Relaxed structures from a DFT study of interstitial H at the intrinsic stacking fault on (111) in ZnS (F-43m)

They can include metastable forms and reference structures, such as a clean host or a free molecule. Learned potentials proposed many of the starting structures, and made any amorphous part.

A guest at one site (HS96Zn96, charge +1), relaxed in r2SCAN:
193
Lattice="11.4345 -6.6017 0 0 13.2034 0 0 0 24.9151" pbc="T T T"
S 5.713 -3.293 2.321
S 9.529 -3.294 2.32
S 0.001 0.005 2.325
S 3.809 0.005 2.323
S 7.622 0.005 2.327
S 1.907 3.308 2.32
S 5.723 3.309 2.321
S 9.53 3.305 2.326
S 0.001 6.607 2.327
S 3.814 6.607 2.327
S 7.626 6.607 2.323
S 1.905 9.907 2.326
Zn 7.62 -4.392 3.08
Zn 1.905 -1.096 3.092
Zn 5.715 -1.094 3.093
Zn 9.529 -1.095 3.092
Zn 0.001 2.209 3.085
Zn 3.816 2.209 3.08
Zn 7.624 2.206 3.094
Zn 1.907 5.507 3.092
Zn 5.721 5.508 3.093
Zn 9.53 5.506 3.092
Zn 0.001 8.808 3.096
Zn 3.812 8.808 3.094
S 7.613 -4.385 5.418
S 1.906 -1.091 5.435
S 5.712 -1.09 5.433
S 9.528 -1.093 5.433
S 0.001 2.212 5.425
S 3.823 2.217 5.418
S 7.626 2.209 5.435
S 1.907 5.509 5.433
S 5.723 5.512 5.433
S 9.529 5.511 5.435
S 0.001 8.812 5.439
S 3.81 8.811 5.435
Zn 9.517 -5.481 6.165
Zn 3.812 -2.194 6.201
Zn 7.619 -2.189 6.193
Zn 1.919 1.12 6.165
Zn 5.718 1.111 6.196
Zn 9.529 1.106 6.197
Zn 0.001 4.411 6.196
Zn 3.817 4.413 6.193
Zn 7.624 4.408 6.201
Zn 1.907 7.707 6.197
Zn 5.717 7.712 6.196
Zn 0.001 11.012 6.193
S 9.5 -5.468 8.51
S 3.807 -2.194 8.549
S 7.612 -2.187 8.535
S 1.935 1.134 8.51
S 5.716 1.113 8.54
S 9.532 1.104 8.543
S 0.001 4.411 8.541
S 3.824 4.415 8.535
S 7.628 4.407 8.549
S 1.904 7.706 8.543
S 5.72 7.715 8.54
S 0.001 11.026 8.558
Zn 0.001 0.057 9.142
Zn 5.717 -3.293 9.322
Zn 9.518 -3.271 9.304
Zn 3.818 0.006 9.31
Zn 7.617 0.01 9.307
Zn 1.917 3.331 9.304
Zn 5.719 3.309 9.322
Zn 9.531 3.301 9.293
Zn 0.001 6.606 9.321
Zn 3.819 6.612 9.307
Zn 7.618 6.608 9.31
Zn 1.905 9.902 9.293
S 0 0.343 11.544
S 9.516 -3.252 11.654
S 3.814 -0.007 11.66
S 7.594 -0.009 11.652
S 1.919 3.35 11.654
S 5.728 3.301 11.667
S 9.49 3.265 11.661
S 0.001 6.614 11.669
S 3.841 6.593 11.652
S 7.621 6.595 11.66
S 1.946 9.866 11.661
S 5.708 9.902 11.667
H -0.001 12.257 11.917
Zn 9.4 -5.401 12.493
Zn 3.832 -2.191 12.494
Zn 7.597 -2.19 12.462
Zn 9.485 1.034 12.46
Zn 5.717 1.107 12.463
Zn 2.035 1.2 12.493
Zn 0.001 4.418 12.465
Zn 3.838 4.411 12.462
Zn 7.604 4.41 12.494
Zn 1.95 7.635 12.46
Zn 5.719 7.709 12.463
Zn 0.001 10.286 12.715
S 7.621 -2.206 14.792
S 1.916 1.098 14.795
S 5.717 1.096 14.793
S 9.526 1.088 14.793
S 0 4.394 14.792
S 3.815 4.395 14.792
S 7.624 4.396 14.813
S 1.909 7.689 14.793
S 5.718 7.698 14.793
S 9.519 7.7 14.794
S 3.811 10.998 14.813
S 0.001 10.96 14.86
Zn 9.527 -3.293 15.589
Zn 0 0.025 15.565
Zn 3.824 -0.005 15.598
Zn 7.615 -0.011 15.588
Zn 1.909 3.308 15.589
Zn 5.711 3.292 15.592
Zn 9.491 3.267 15.633
Zn 0 6.59 15.588
Zn 3.82 6.591 15.588
Zn 7.611 6.597 15.598
Zn 1.944 9.869 15.633
Zn 5.724 9.894 15.592
S 9.529 -3.307 17.909
S 3.812 -0.004 17.915
S 7.622 -0.007 17.91
S 1.906 3.294 17.909
S 5.717 3.294 17.913
S 9.524 3.287 17.938
S 0 6.594 17.909
S 3.814 6.594 17.91
S 7.623 6.598 17.915
S 1.912 9.889 17.938
S 5.719 9.896 17.913
S 0 13.191 17.887
Zn 5.718 -1.107 18.698
Zn 9.528 -1.106 18.695
Zn 0 2.191 18.687
Zn 3.812 2.198 18.699
Zn 7.612 2.187 18.709
Zn 1.907 5.495 18.695
Zn 5.718 5.494 18.698
Zn 9.528 5.498 18.696
Zn 0 8.786 18.709
Zn 3.824 8.788 18.709
Zn 7.624 8.799 18.699
Zn 1.907 12.1 18.696
S 7.624 -4.403 21.023
S 5.716 -1.103 21.023
S 9.529 -1.104 21.02
S 0 2.195 21.013
S 3.811 2.199 21.023
S 7.621 2.195 21.03
S 1.907 5.498 21.02
S 5.719 5.499 21.023
S 9.532 5.5 21.02
S 0 8.796 21.031
S 3.814 8.797 21.03
S 1.904 12.102 21.02
Zn 9.53 -5.503 21.8
Zn 7.623 -2.202 21.801
Zn 1.905 1.099 21.8
Zn 5.714 1.096 21.805
Zn 9.528 1.095 21.806
Zn 0 4.397 21.796
Zn 3.813 4.4 21.801
Zn 7.626 4.399 21.8
Zn 1.908 7.696 21.806
Zn 5.721 7.698 21.805
Zn 0.001 11 21.803
Zn 3.81 11.001 21.8
S 9.531 -5.5 24.129
S 3.809 -2.199 24.129
S 7.622 -2.198 24.13
S 1.905 1.102 24.129
S 5.716 1.101 24.134
S 9.529 1.1 24.135
S 0 4.403 24.126
S 3.813 4.403 24.13
S 7.626 4.403 24.129
S 1.907 7.702 24.135
S 5.719 7.703 24.134
S 0.001 11.004 24.132
Zn 5.715 -3.298 24.901
Zn 9.529 -3.298 24.9
Zn 0.001 0.001 24.904
Zn 3.81 0.001 24.904
Zn 7.622 0.001 24.907
Zn 1.906 3.304 24.9
Zn 5.72 3.304 24.901
Zn 9.53 3.301 24.906
Zn 0.001 6.602 24.906
Zn 3.814 6.603 24.907
Zn 7.626 6.603 24.904
Zn 1.906 9.903 24.906

A guest at one site (HS96Zn96, charge +1), relaxed in r2SCAN:
193
Lattice="11.4345 -6.6017 0 0 13.2034 0 0 0 24.9151" pbc="T T T"
S 5.71 -3.295 2.317
S 9.528 -3.299 2.32
S 0 0.001 2.322
S 3.813 0.002 2.32
S 7.623 0.001 2.323
S 1.907 3.302 2.32
S 5.725 3.307 2.316
S 9.529 3.301 2.32
S 0 6.594 2.316
S 3.812 6.603 2.323
S 7.623 6.604 2.32
S 1.906 9.903 2.32
Zn 7.615 -4.395 3.068
Zn 1.908 -1.1 3.078
Zn 5.718 -1.097 3.089
Zn 9.527 -1.099 3.089
Zn 0 2.204 3.078
Zn 3.821 2.207 3.068
Zn 7.625 2.201 3.089
Zn 1.908 5.502 3.089
Zn 5.717 5.504 3.089
Zn 9.528 5.502 3.078
Zn 0 8.794 3.068
Zn 3.811 8.802 3.089
S 7.596 -4.384 5.41
S 1.906 -1.099 5.427
S 5.715 -1.095 5.431
S 9.527 -1.103 5.431
S 0 2.201 5.427
S 3.839 2.218 5.41
S 7.628 2.202 5.431
S 1.908 5.499 5.431
S 5.72 5.506 5.431
S 9.529 5.503 5.427
S 0 8.772 5.41
S 3.808 8.804 5.431
Zn 9.489 -5.477 6.129
Zn 1.947 1.125 6.129
Zn 0 10.957 6.129
Zn 3.816 -2.202 6.195
Zn 7.62 -2.191 6.203
Zn 5.727 1.101 6.203
Zn 9.524 1.094 6.203
Zn 0 4.408 6.195
Zn 3.816 4.411 6.203
Zn 7.619 4.4 6.195
Zn 1.912 7.696 6.203
Zn 5.709 7.702 6.203
S 9.487 -5.476 8.505
S 3.821 -2.204 8.539
S 7.623 -2.2 8.543
S 1.949 1.126 8.505
S 5.718 1.102 8.543
S 9.53 1.101 8.543
S 0 4.412 8.539
S 3.812 4.402 8.543
S 7.615 4.397 8.539
S 1.906 7.703 8.543
S 5.718 7.704 8.543
S 0 10.955 8.505
Zn 0.001 0.001 8.565
Zn 5.726 -3.304 9.335
Zn 9.537 -3.265 9.328
Zn 3.838 -0.023 9.328
Zn 7.624 0.001 9.327
Zn 1.899 3.337 9.328
Zn 5.71 3.298 9.335
Zn 9.495 3.291 9.328
Zn 0 6.612 9.335
Zn 3.812 6.603 9.327
Zn 7.597 6.579 9.328
Zn 1.94 9.893 9.328
H 0 0.003 10.675
S 5.717 -3.299 11.671
S 9.53 -3.291 11.665
S 3.818 -0.003 11.665
S 7.623 0.001 11.663
S 1.905 3.31 11.665
S 5.718 3.303 11.671
S 9.522 3.299 11.665
S 0 6.602 11.671
S 3.812 6.603 11.663
S 7.617 6.598 11.665
S 1.914 9.901 11.665
S 0 0.002 12.018
Zn 9.4 -5.425 12.541
Zn 3.819 -2.203 12.478
Zn 7.615 -2.189 12.464
Zn 5.73 1.104 12.464
Zn 9.525 1.089 12.464
Zn 2.036 1.176 12.541
Zn 0 4.41 12.478
Zn 3.82 4.412 12.464
Zn 7.617 4.399 12.478
Zn 1.91 7.691 12.464
Zn 5.705 7.706 12.464
Zn 0 10.855 12.54
S 9.517 -5.493 14.843
S 3.812 -2.199 14.802
S 7.623 -2.198 14.793
S 1.919 1.109 14.843
S 5.719 1.101 14.793
S 9.528 1.101 14.793
S 0 4.402 14.802
S 3.812 4.404 14.793
S 7.624 4.403 14.802
S 1.907 7.703 14.793
S 5.717 7.703 14.793
S 0 10.99 14.843
Zn 5.721 -3.301 15.584
Zn 9.525 -3.279 15.605
Zn 0 0.001 15.612
Zn 3.831 -0.006 15.605
Zn 7.623 0.001 15.583
Zn 1.91 3.323 15.605
Zn 5.714 3.3 15.584
Zn 9.513 3.289 15.605
Zn 0 6.607 15.584
Zn 3.812 6.603 15.583
Zn 7.604 6.596 15.605
Zn 1.922 9.891 15.605
S 5.719 -3.301 17.909
S 9.529 -3.295 17.923
S 0 0.001 17.926
S 3.816 -0.001 17.923
S 7.623 0.001 17.908
S 1.907 3.307 17.923
S 5.716 3.301 17.909
S 9.525 3.299 17.923
S 0 6.605 17.909
S 3.812 6.603 17.908
S 7.619 6.601 17.923
S 1.91 9.901 17.923
Zn 7.622 -4.399 18.697
Zn 1.91 -1.101 18.699
Zn 5.724 -1.103 18.696
Zn 9.529 -1.092 18.696
Zn 0 2.207 18.699
Zn 3.813 2.203 18.697
Zn 7.617 2.199 18.696
Zn 1.906 5.51 18.696
Zn 5.712 5.499 18.696
Zn 9.525 5.5 18.699
Zn 0 8.802 18.697
Zn 3.818 8.8 18.696
S 7.623 -4.4 21.024
S 1.906 -1.099 21.025
S 5.72 -1.1 21.023
S 9.529 -1.097 21.023
S 0 2.202 21.025
S 3.812 2.202 21.024
S 7.621 2.201 21.023
S 1.906 5.505 21.023
S 5.716 5.502 21.023
S 9.529 5.503 21.025
S 0 8.803 21.024
S 3.814 8.802 21.023
Zn 9.529 -5.5 21.798
Zn 3.813 -2.2 21.795
Zn 7.625 -2.199 21.798
Zn 1.907 1.102 21.798
Zn 5.717 1.1 21.798
Zn 9.528 1.103 21.798
Zn 0 4.404 21.795
Zn 3.81 4.403 21.798
Zn 7.622 4.402 21.795
Zn 1.907 7.705 21.798
Zn 5.718 7.702 21.798
Zn 0 11.004 21.798
S 9.529 -5.5 24.131
S 3.811 -2.199 24.127
S 7.623 -2.199 24.131
S 1.906 1.102 24.131
S 5.718 1.101 24.131
S 9.529 1.101 24.131
S 0 4.401 24.127
S 3.812 4.403 24.131
S 7.625 4.403 24.127
S 1.906 7.703 24.131
S 5.717 7.703 24.131
S 0 11.004 24.131
Zn 5.716 -3.298 24.895
Zn 9.529 -3.299 24.897
Zn 0 0.001 24.897
Zn 3.812 0.001 24.897
Zn 7.623 0.001 24.9
Zn 1.906 3.303 24.897
Zn 5.72 3.303 24.895
Zn 9.529 3.302 24.897
Zn 0 6.601 24.895
Zn 3.812 6.603 24.9
Zn 7.623 6.603 24.897
Zn 1.907 9.904 24.897

A guest at one site (HS96Zn96, charge +1), relaxed in r2SCAN:
193
Lattice="11.4345 -6.6017 0 0 13.2034 0 0 0 24.9151" pbc="T T T"
H 0 0.002 1.347
S 5.718 -3.299 2.324
S 9.523 -3.295 2.321
S 3.818 0.006 2.321
S 7.624 0.002 2.321
S 1.912 3.306 2.321
S 5.717 3.303 2.324
S 9.529 3.296 2.321
S 0.001 6.604 2.324
S 3.812 6.604 2.321
S 7.618 6.607 2.321
S 1.906 9.898 2.321
S 0 0.002 2.69
Zn 7.617 -4.395 3.121
Zn 5.731 -1.102 3.114
Zn 9.526 -1.085 3.114
Zn 3.819 2.207 3.121
Zn 7.614 2.194 3.114
Zn 1.909 5.517 3.114
Zn 5.705 5.5 3.114
Zn 0.001 8.796 3.121
Zn 3.822 8.795 3.114
Zn 2.038 -1.174 3.198
Zn 0.001 2.355 3.198
Zn 9.398 5.428 3.198
S 7.622 -4.398 5.443
S 5.719 -1.099 5.44
S 9.53 -1.096 5.44
S 3.814 2.204 5.443
S 7.622 2.202 5.44
S 1.906 5.505 5.44
S 5.716 5.503 5.44
S 0.001 8.803 5.443
S 3.814 8.804 5.44
S 1.92 -1.106 5.496
S 0.001 2.219 5.496
S 9.515 5.496 5.496
Zn 7.625 -2.195 6.229
Zn 5.719 1.099 6.229
Zn 9.526 1.103 6.229
Zn 3.81 4.406 6.229
Zn 1.91 7.704 6.229
Zn 5.716 7.701 6.229
Zn 9.514 -5.49 6.251
Zn 3.837 -2.213 6.256
Zn 1.921 1.111 6.251
Zn 0.001 4.432 6.256
Zn 7.599 4.389 6.256
Zn 0.001 10.988 6.251
S 9.527 -5.498 8.569
S 3.819 -2.202 8.572
S 7.625 -2.198 8.554
S 1.908 1.104 8.569
S 5.717 1.101 8.554
S 9.529 1.103 8.554
S 0.001 4.411 8.572
S 3.811 4.404 8.554
S 7.617 4.399 8.572
S 1.907 7.705 8.554
S 5.718 7.703 8.554
S 0.001 11.003 8.569
Zn 5.726 -3.303 9.348
Zn 9.528 -3.294 9.348
Zn 0.001 0.002 9.349
Zn 3.816 0.001 9.348
Zn 7.624 0.002 9.341
Zn 1.908 3.307 9.348
Zn 5.71 3.298 9.348
Zn 9.526 3.3 9.348
Zn 0.001 6.613 9.348
Zn 3.812 6.604 9.341
Zn 7.619 6.603 9.348
Zn 1.909 9.901 9.348
S 5.72 -3.3 11.678
S 9.529 -3.298 11.678
S 0.001 0.002 11.679
S 3.813 0.002 11.678
S 7.624 0.002 11.673
S 1.907 3.304 11.678
S 5.715 3.302 11.678
S 9.529 3.302 11.678
S 0.001 6.607 11.678
S 3.812 6.604 11.673
S 7.623 6.604 11.678
S 1.907 9.904 11.678
Zn 9.529 -5.499 12.458
Zn 3.813 -2.199 12.455
Zn 7.624 -2.197 12.458
Zn 1.907 1.103 12.458
Zn 5.719 1.101 12.458
Zn 9.528 1.102 12.458
Zn 0.001 4.405 12.455
Zn 3.811 4.405 12.458
Zn 7.622 4.403 12.455
Zn 1.908 7.704 12.458
Zn 5.717 7.703 12.458
Zn 0 11.004 12.458
S 9.529 -5.499 14.794
S 3.811 -2.198 14.79
S 7.623 -2.198 14.794
S 1.907 1.103 14.794
S 5.719 1.102 14.794
S 9.529 1.102 14.794
S 0 4.402 14.79
S 3.812 4.404 14.794
S 7.625 4.404 14.79
S 1.907 7.703 14.794
S 5.717 7.704 14.794
S 0 11.005 14.794
Zn 5.715 -3.297 15.559
Zn 9.529 -3.298 15.561
Zn 0.001 0.002 15.561
Zn 3.813 0.002 15.561
Zn 7.624 0.002 15.565
Zn 1.906 3.304 15.561
Zn 5.72 3.304 15.559
Zn 9.529 3.303 15.561
Zn 0.001 6.601 15.559
Zn 3.812 6.604 15.565
Zn 7.623 6.604 15.561
Zn 1.907 9.904 15.561
S 5.71 -3.294 17.895
S 9.528 -3.298 17.899
S 0 0.002 17.9
S 3.813 0.003 17.899
S 7.623 0.002 17.902
S 1.907 3.303 17.899
S 5.725 3.307 17.895
S 9.53 3.302 17.899
S 0 6.595 17.895
S 3.812 6.604 17.902
S 7.623 6.605 17.899
S 1.906 9.904 17.899
Zn 7.615 -4.394 18.648
Zn 3.82 2.208 18.648
Zn 0.001 8.795 18.648
Zn 1.908 -1.099 18.657
Zn 5.718 -1.096 18.667
Zn 9.527 -1.098 18.667
Zn 0 2.204 18.657
Zn 7.625 2.201 18.667
Zn 1.908 5.503 18.667
Zn 5.717 5.505 18.667
Zn 9.528 5.503 18.657
Zn 3.811 8.803 18.667
S 7.596 -4.383 20.99
S 1.906 -1.098 21.006
S 5.716 -1.095 21.009
S 9.527 -1.101 21.009
S 0 2.202 21.006
S 3.839 2.218 20.99
S 7.627 2.202 21.009
S 1.909 5.501 21.009
S 5.719 5.507 21.009
S 9.53 5.504 21.006
S 0 8.773 20.99
S 3.808 8.804 21.009
Zn 9.489 -5.476 21.71
Zn 1.946 1.126 21.71
Zn 0.001 10.959 21.71
Zn 3.817 -2.201 21.77
Zn 7.621 -2.19 21.782
Zn 5.726 1.101 21.782
Zn 9.524 1.096 21.782
Zn 0.001 4.409 21.77
Zn 3.815 4.412 21.782
Zn 7.618 4.4 21.77
Zn 1.912 7.698 21.782
Zn 5.709 7.703 21.782
S 9.487 -5.475 24.086
S 3.825 -2.206 24.114
S 7.626 -2.199 24.123
Zn 0 0.002 24.145
S 1.948 1.127 24.086
S 5.716 1.101 24.123
S 9.529 1.105 24.123
S 0.001 4.418 24.114
S 3.809 4.403 24.123
S 7.611 4.396 24.114
S 1.907 7.707 24.123
S 5.72 7.702 24.123
S 0.001 10.957 24.086
Zn 5.73 -3.306 24.908
Zn 9.543 -3.262 24.902
Zn 3.837 -0.028 24.902
Zn 7.624 0.002 24.902
Zn 1.893 3.34 24.902
Zn 5.706 3.296 24.908
Zn 9.491 3.296 24.902
Zn 0.001 6.618 24.908
Zn 3.812 6.604 24.902
Zn 7.598 6.574 24.902
Zn 1.945 9.898 24.902

A guest at one site (HS96Zn96, charge +1), relaxed in r2SCAN:
193
Lattice="11.4345 -6.6017 0 0 13.2034 0 0 0 24.9151" pbc="T T T"
Zn 11.427 -6.599 0.015
Zn 5.721 -3.285 0.008
Zn 9.52 -3.296 0.011
Zn 3.813 -0.004 0.008
Zn 7.633 0.003 0.015
Zn 11.43 0.019 0.01
Zn 1.867 3.307 0.011
Zn 5.758 3.307 0.011
Zn 9.54 3.306 0.011
Zn 7.629 6.621 0.01
Zn 1.905 9.918 0.009
Zn 3.813 6.663 0.069
S 5.719 -3.292 2.331
S 9.53 -3.293 2.332
S 0.001 0.008 2.334
S 3.813 0.007 2.328
S 7.624 0.008 2.334
S 1.908 3.308 2.329
S 5.718 3.308 2.329
S 9.53 3.308 2.332
S 0 6.611 2.331
S 7.625 6.611 2.331
S 1.906 9.911 2.331
S 3.813 6.618 2.366
Zn 7.624 -4.393 3.118
Zn 1.907 -1.093 3.117
Zn 5.719 -1.093 3.117
Zn 9.53 -1.093 3.117
Zn -0.001 2.208 3.118
Zn 3.813 2.204 3.115
Zn 7.626 2.208 3.118
Zn 1.898 5.508 3.122
Zn 5.727 5.508 3.122
Zn 9.53 5.508 3.117
Zn 0.001 8.811 3.118
Zn 3.813 8.827 3.131
S 7.624 -4.396 5.443
S 1.907 -1.095 5.442
S 5.718 -1.095 5.442
S 9.53 -1.096 5.442
S 0.002 2.206 5.442
S 3.813 2.205 5.439
S 7.624 2.206 5.442
S 1.906 5.505 5.445
S 5.72 5.505 5.445
S 9.53 5.506 5.442
S 0.001 8.807 5.443
S 3.813 8.811 5.452
Zn 9.53 -5.497 6.221
Zn 3.813 -2.192 6.226
Zn 7.624 -2.196 6.22
Zn 1.907 1.105 6.221
Zn 5.719 1.105 6.221
Zn 9.53 1.105 6.221
Zn -0.001 4.405 6.223
Zn 3.813 4.405 6.222
Zn 7.626 4.405 6.223
Zn 1.906 7.706 6.222
Zn 5.72 7.706 6.222
Zn 0.001 11.008 6.22
S 7.625 -2.199 8.55
S 0.001 11.005 8.55
S 9.53 -5.5 8.55
S 3.813 -2.198 8.554
S 1.907 1.102 8.551
S 5.718 1.102 8.551
S 9.53 1.102 8.55
S 0.001 4.402 8.552
S 3.813 4.402 8.551
S 7.625 4.402 8.552
S 1.907 7.702 8.551
S 5.719 7.702 8.551
Zn 5.72 -3.3 9.327
Zn 9.529 -3.3 9.329
Zn 0.001 0.001 9.329
Zn 3.813 0.003 9.33
Zn 7.624 0.001 9.329
Zn 1.907 3.302 9.329
Zn 5.719 3.302 9.329
Zn 9.531 3.301 9.329
Zn 0 6.602 9.329
Zn 3.813 6.602 9.329
Zn 7.625 6.602 9.329
Zn 1.906 9.903 9.327
S 9.529 -3.304 11.668
S 3.813 -0.002 11.669
S 7.625 -0.002 11.668
S 1.907 3.299 11.669
S 5.719 3.299 11.669
S 9.531 3.298 11.668
S 0 6.599 11.667
S 3.813 6.599 11.668
S 7.626 6.599 11.667
S 1.904 9.899 11.665
S 5.721 9.899 11.665
S 0.001 13.201 11.668
Zn 7.624 -2.203 12.443
Zn 1.905 1.098 12.441
Zn 5.72 1.098 12.441
Zn 9.53 1.098 12.443
Zn 0 4.399 12.44
Zn 3.813 4.399 12.441
Zn 7.625 4.399 12.44
Zn 1.906 7.699 12.439
Zn 5.72 7.699 12.439
Zn 9.53 7.699 12.443
Zn 0.001 11.001 12.443
Zn 3.813 10.995 12.431
S 7.624 -2.206 14.787
S 11.432 -2.205 14.784
S 1.906 1.095 14.786
S 5.719 1.095 14.786
S 9.53 1.095 14.787
S 3.813 4.395 14.787
S 7.627 4.397 14.784
S 1.904 7.694 14.783
S 5.721 7.694 14.783
S 9.53 7.697 14.787
S 0.001 10.998 14.787
S 3.813 10.982 14.772
Zn 3.813 -0.024 15.518
Zn 1.901 3.298 15.54
Zn 5.724 3.298 15.54
Zn 3.813 6.6 15.539
Zn 1.905 9.893 15.548
Zn 5.72 9.893 15.548
Zn 9.529 -3.306 15.552
Zn 7.626 -0.006 15.553
Zn 9.531 3.295 15.552
Zn -0.001 6.596 15.552
Zn 7.626 6.596 15.553
Zn -0.001 13.197 15.553
S 9.533 -3.306 17.895
S 3.813 -0.053 17.864
S 7.628 -0.007 17.897
S 1.9 3.3 17.895
S 5.725 3.3 17.895
S 9.527 3.296 17.895
S 0.001 6.592 17.898
S 3.813 6.608 17.888
S 7.624 6.592 17.898
S 11.432 6.595 17.898
S 1.904 9.887 17.891
S 5.722 9.887 17.891
Zn 3.813 2.162 18.495
Zn 1.919 5.51 18.638
Zn 5.706 5.51 18.638
Zn 11.428 -4.414 18.664
Zn 5.734 -1.121 18.656
Zn 9.532 -1.11 18.67
Zn 7.632 2.188 18.664
Zn 11.431 2.193 18.658
Zn 9.528 5.492 18.67
Zn 3.813 8.808 18.668
Zn 7.629 8.795 18.658
Zn 1.891 12.082 18.656
S 3.812 1.859 20.887
S 7.652 -4.391 21
S 5.732 -1.149 21.001
S 9.537 -1.097 21.01
S 0 2.207 21.01
S 7.625 2.207 21.009
S 11.408 2.21 21
S 1.869 5.541 21.003
S 5.757 5.541 21.003
S 9.523 5.504 21.011
S 3.813 8.795 21.012
S 1.894 12.055 21.001
H 3.812 3.131 21.319
Zn 7.651 -2.21 21.803
Zn 11.414 -2.207 21.825
Zn 1.781 0.999 21.838
Zn 5.844 0.999 21.838
Zn 9.53 1.095 21.803
Zn 7.646 4.394 21.824
Zn 11.41 4.392 21.803
Zn 9.53 7.697 21.803
Zn 1.867 7.771 21.8
Zn 5.758 7.771 21.8
Zn 3.813 10.989 21.806
Zn 3.813 5.112 22.051
S 9.533 -5.491 24.13
S 3.813 -2.195 24.13
S 7.624 -2.191 24.13
S 11.425 -2.185 24.138
S 1.908 1.109 24.137
S 5.718 1.109 24.137
S 9.527 1.11 24.13
S 7.635 4.417 24.138
S 1.907 7.714 24.131
S 5.719 7.714 24.131
S 0.001 11.012 24.13
S 3.813 4.428 24.191
